Relaxed surfaces of CdMg2Zn2S5 (Cmc21)

Miller indices refer to the conventional cell with roughly a = 19.8 Å, b = 6.9 Å, c = 6.4 Å. A slab's termination, or an adsorbate's site, needn't be the most stable one. Unless it was free, the lattice is the bulk crystal's, which may come from another functional.

A (100) slab (4 Cd, 8 Mg, 20 S and 8 Zn atoms), relaxed in r2SCAN with the first 16 atoms held:
40
Lattice="6.4411 0 0 0 6.8905 0 0 0 32.1381" pbc="T T F"
S 4.099 2.401 13.036
S 0.879 4.489 13.036
Zn 6.44 2.328 13.11
Zn 3.219 4.563 13.11
Cd 3.219 1.197 15.083
S 0.672 1.261 15.083
S 3.892 5.629 15.083
Cd 6.439 5.694 15.083
Zn 6.44 2.328 17.055
S 4.099 2.401 17.13
S 0.879 4.489 17.13
Zn 3.219 4.563 17.055
S 0.773 1.169 18.947
S 3.993 5.722 18.947
Mg 3.226 1.155 19.04
Mg 0.005 5.735 19.04
S 0.811 1.132 7.127
S 4.031 5.759 7.127
Zn 2.956 0.76 7.648
Zn 6.177 6.131 7.648
S 3.965 2.247 9.095
Mg 6.44 2.302 9.088
S 0.745 4.643 9.095
Mg 3.219 4.588 9.088
Mg 3.206 1.145 11.156
S 0.747 1.189 11.188
S 3.968 5.702 11.188
Mg 6.427 5.745 11.156
Mg 6.43 2.292 20.97
Mg 3.21 4.599 20.97
S 3.97 2.266 21.104
S 0.75 4.625 21.104
S 0.834 1.061 22.914
S 4.054 5.83 22.914
Zn 3.194 1.122 23.052
Zn 6.414 5.768 23.052
Cd 6.131 2.586 24.55
Cd 2.911 4.305 24.55
S 3.791 2.065 25.071
S 0.571 4.825 25.071

A (110) slab (4 Cd, 8 Mg, 20 S and 8 Zn atoms), relaxed in r2SCAN:
40
Lattice="6.4411 0 0 0 10.4496 0 0 0 26.7687" pbc="T T F"
S 0.876 9.263 7.069
S 3.975 1.073 7.721
Zn 2.957 9.532 7.806
Mg 6.28 0.681 8.065
S 0.883 5.355 8.377
Cd 0.098 7.673 8.848
S 3.953 7.781 8.953
Zn 2.939 5.741 9.079
Mg 3.265 1.878 9.879
S 0.805 1.779 9.988
Mg 0.067 4.12 10.268
S 4.041 4.176 10.331
S 0.706 8.58 11.253
Cd 3.257 8.616 11.301
Zn 0.05 0.34 11.693
S 4.144 0.49 11.731
S 0.829 4.92 12.472
Mg 3.28 4.818 12.582
Zn 0.063 7.096 12.944
S 4.155 7.05 13.068
S 0.935 1.128 13.701
Zn 3.284 1.082 13.825
Mg 0.06 3.36 14.187
S 4.049 3.257 14.296
S 0.923 7.688 15.037
Zn 3.27 7.838 15.076
Cd 0.037 10.012 15.468
S 3.927 10.047 15.516
S 0.82 4.002 16.438
Mg 3.288 4.058 16.501
S 4.026 6.399 16.781
Mg 0.045 6.3 16.89
Zn 6.16 2.436 17.689
S 0.732 0.397 17.816
Cd 3.319 0.505 17.92
S 4.103 2.823 18.392
Mg 3.06 7.497 18.703
S 0.754 7.105 19.048
Zn 6.177 9.095 18.963
S 4.096 9.365 19.7

A (100) slab (4 Cd, 8 Mg, 20 S and 8 Zn atoms), relaxed in r2SCAN with the first 16 atoms held:
40
Lattice="6.4411 0 0 0 6.8905 0 0 0 32.2931" pbc="T T F"
S 3.892 2.184 13.191
Cd 6.439 2.248 13.191
Cd 3.219 4.642 13.191
S 0.672 4.707 13.191
S 0.879 1.044 15.238
Zn 3.219 1.117 15.163
S 4.099 5.846 15.238
Zn 6.44 5.773 15.163
Mg 0.005 2.29 17.148
S 3.993 2.276 17.055
S 0.773 4.614 17.055
Mg 3.226 4.601 17.148
Mg 3.226 1.155 19.098
Mg 0.005 5.735 19.098
S 0.773 1.169 19.192
S 3.993 5.722 19.192
S 0.721 1.261 7.122
S 3.941 5.629 7.122
Mg 2.989 0.844 7.623
Mg 6.21 6.047 7.623
Mg 0.018 2.308 9.174
Mg 3.239 4.582 9.174
S 3.994 2.253 9.326
S 0.773 4.637 9.326
S 0.868 1.06 11.13
S 4.089 5.83 11.13
Zn 3.214 1.107 11.235
Zn 6.434 5.784 11.235
S 4.084 2.378 21.035
S 0.863 4.512 21.035
Zn 6.431 2.342 21.058
Zn 3.211 4.548 21.058
S 0.674 1.286 23.044
S 3.895 5.605 23.044
Cd 3.238 1.179 23.15
Cd 0.018 5.712 23.15
Zn 6.189 2.711 24.597
Zn 2.969 4.18 24.597
S 4.071 2.329 25.225
S 0.85 4.562 25.225

A (510) slab (6 Cd, 12 Mg, 30 S and 12 Zn atoms), relaxed in r2SCAN:
60
Lattice="6.4411 0 0 0 19.8511 0 0 0 22.532" pbc="T T F"
S 3.956 6.881 7.063
S 3.808 14.697 7.062
S 4.104 18.885 7.101
S 3.954 2.818 7.225
S 4.075 10.902 7.187
Mg 6.228 2.825 7.73
Mg 6.188 6.88 7.713
Cd 6.122 14.751 7.757
Zn 6.168 10.862 7.861
Zn 6.166 18.805 7.877
Zn 3.348 0.869 8.277
Mg 3.299 4.898 8.259
Mg 3.311 8.866 8.263
Zn 3.323 12.79 8.262
Cd 3.315 16.834 8.293
S 0.945 0.819 8.352
S 0.821 8.925 8.413
S 0.823 4.865 8.489
S 0.926 12.706 8.464
S 0.747 16.877 8.555
S 3.977 0.793 10.602
S 4.168 5.022 10.597
S 4.083 12.849 10.552
S 4.066 8.808 10.661
Cd 0.088 0.876 10.794
Zn 0.067 4.926 10.756
Mg 0.082 8.86 10.78
Mg 0.094 12.816 10.797
Zn 0.068 16.811 10.826
S 4.163 16.856 10.76
Cd 3.309 2.95 11.738
Zn 3.289 6.866 11.706
Mg 3.315 10.862 11.735
S 0.943 6.821 11.772
Mg 3.302 14.817 11.752
Zn 3.288 18.751 11.776
S 0.757 3.033 11.93
S 0.845 14.869 11.871
S 0.947 18.655 11.935
S 0.863 10.828 11.98
S 3.967 6.8 13.977
S 4.044 18.812 14.043
S 4.147 10.971 14.068
S 4.041 14.752 14.119
S 4.165 3.007 14.18
Cd 0.094 6.843 14.239
Zn 0.127 2.957 14.255
Zn 0.102 10.887 14.27
Mg 0.091 14.811 14.269
Mg 0.078 18.78 14.273
Zn 2.945 4.872 14.655
Zn 2.947 12.816 14.671
Mg 3.007 1.001 14.802
Cd 2.901 8.926 14.775
Mg 2.968 16.797 14.819
S 0.733 1.008 15.307
S 0.854 12.775 15.345
S 0.883 4.792 15.431
S 0.588 8.98 15.47
S 0.735 16.796 15.469

A (530) slab (12 Cd, 24 Mg, 60 S and 24 Zn atoms), relaxed in r2SCAN:
120
Lattice="6.4411 0 0 0 34.2442 0 0 0 24.5599" pbc="T T F"
S 0.908 7.274 7.061
S 3.859 16.526 7.116
S 0.761 0.479 7.181
S 3.989 9.621 7.242
S 0.891 14.028 7.17
S 3.965 23.449 7.195
S 4.134 30.384 7.247
S 4.13 2.896 7.265
S 0.748 20.893 7.264
S 0.648 27.811 7.294
Mg 3.052 0.821 7.672
Zn 3.002 7.669 7.737
Mg 6.294 9.3 7.66
Cd 6.216 16.148 7.689
Mg 3.027 21.346 7.703
Mg 6.23 23.024 7.696
Zn 6.256 2.419 7.776
Zn 2.981 14.563 7.756
Cd 3.005 28.272 7.79
Zn 6.225 29.819 7.819
Cd 0.058 6.165 9.135
S 0.931 3.786 9.246
Zn 3.296 3.909 9.155
S 3.938 6.171 9.215
Mg 3.281 10.818 9.213
Mg 0.08 13.051 9.23
S 0.932 31.285 9.166
Zn 3.301 31.323 9.185
Mg 0.048 33.571 9.184
S 4.045 13.164 9.251
Cd 3.268 17.658 9.289
Zn 0.066 19.953 9.253
S 0.802 24.528 9.313
Mg 3.275 24.489 9.254
Zn 0.053 26.761 9.267
S 4.023 33.559 9.316
S 0.82 10.716 9.367
S 0.715 17.7 9.437
S 4.145 20.035 9.392
S 4.142 26.771 9.455
S 0.925 21.084 11.148
S 3.958 30.152 11.15
S 4.045 2.855 11.164
S 0.824 14.303 11.231
S 0.935 27.793 11.209
S 0.816 0.429 11.281
Mg 3.277 0.526 11.32
Mg 0.061 2.779 11.306
S 0.709 7.406 11.327
Zn 0.044 9.657 11.336
S 4.14 9.786 11.289
Mg 3.282 14.216 11.346
Zn 3.271 21.059 11.317
S 4.039 23.292 11.296
Zn 3.282 27.9 11.32
Cd 0.071 30.178 11.302
Cd 3.263 7.402 11.361
Zn 0.048 16.531 11.359
S 4.142 16.505 11.404
Mg 0.058 23.364 11.352
Mg 3.279 3.948 13.208
Zn 0.05 6.253 13.242
S 0.921 10.807 13.156
Zn 3.269 10.781 13.201
Mg 0.062 13.096 13.214
Zn 3.265 17.655 13.224
Cd 0.042 19.91 13.199
S 3.93 19.906 13.233
Mg 0.057 26.786 13.24
Zn 0.062 33.656 13.24
S 0.818 4.02 13.264
S 4.045 13.009 13.329
S 0.919 17.526 13.271
Mg 3.282 24.533 13.254
S 4.037 26.883 13.279
Cd 3.292 31.378 13.258
S 4.145 6.228 13.412
S 0.825 24.457 13.396
S 0.737 31.404 13.41
S 4.156 33.763 13.351
S 0.922 0.541 15.105
S 3.936 9.612 15.123
S 4.023 2.784 15.247
S 0.924 7.276 15.168
S 4.04 16.596 15.193
S 0.802 27.997 15.244
Zn 3.273 0.551 15.293
Mg 0.054 2.822 15.306
Zn 3.286 7.358 15.307
Cd 0.047 9.654 15.271
S 0.825 14.148 15.309
Mg 3.301 14.26 15.33
Mg 0.061 16.494 15.347
S 0.718 21.141 15.345
S 4.152 23.526 15.314
Cd 3.279 21.146 15.424
Zn 0.076 23.403 15.405
Mg 3.269 27.985 15.376
Zn 0.08 30.233 15.375
S 4.153 30.271 15.394
Zn 3.005 31.737 16.741
Zn 6.202 12.749 16.804
Zn 6.222 19.643 16.823
Zn 3.035 24.893 16.784
Cd 6.226 33.284 16.77
Mg 3.009 4.287 16.864
Mg 6.247 5.966 16.857
Cd 2.996 11.164 16.87
Mg 3.073 18.012 16.9
Mg 6.273 26.491 16.887
S 3.969 6.418 17.296
S 0.769 17.691 17.318
S 0.909 24.416 17.295
S 0.913 31.172 17.313
S 3.869 33.745 17.266
S 0.745 3.863 17.365
S 0.639 10.786 17.444
S 4.112 13.284 17.39
S 3.982 26.833 17.378
S 4.128 20.038 17.499
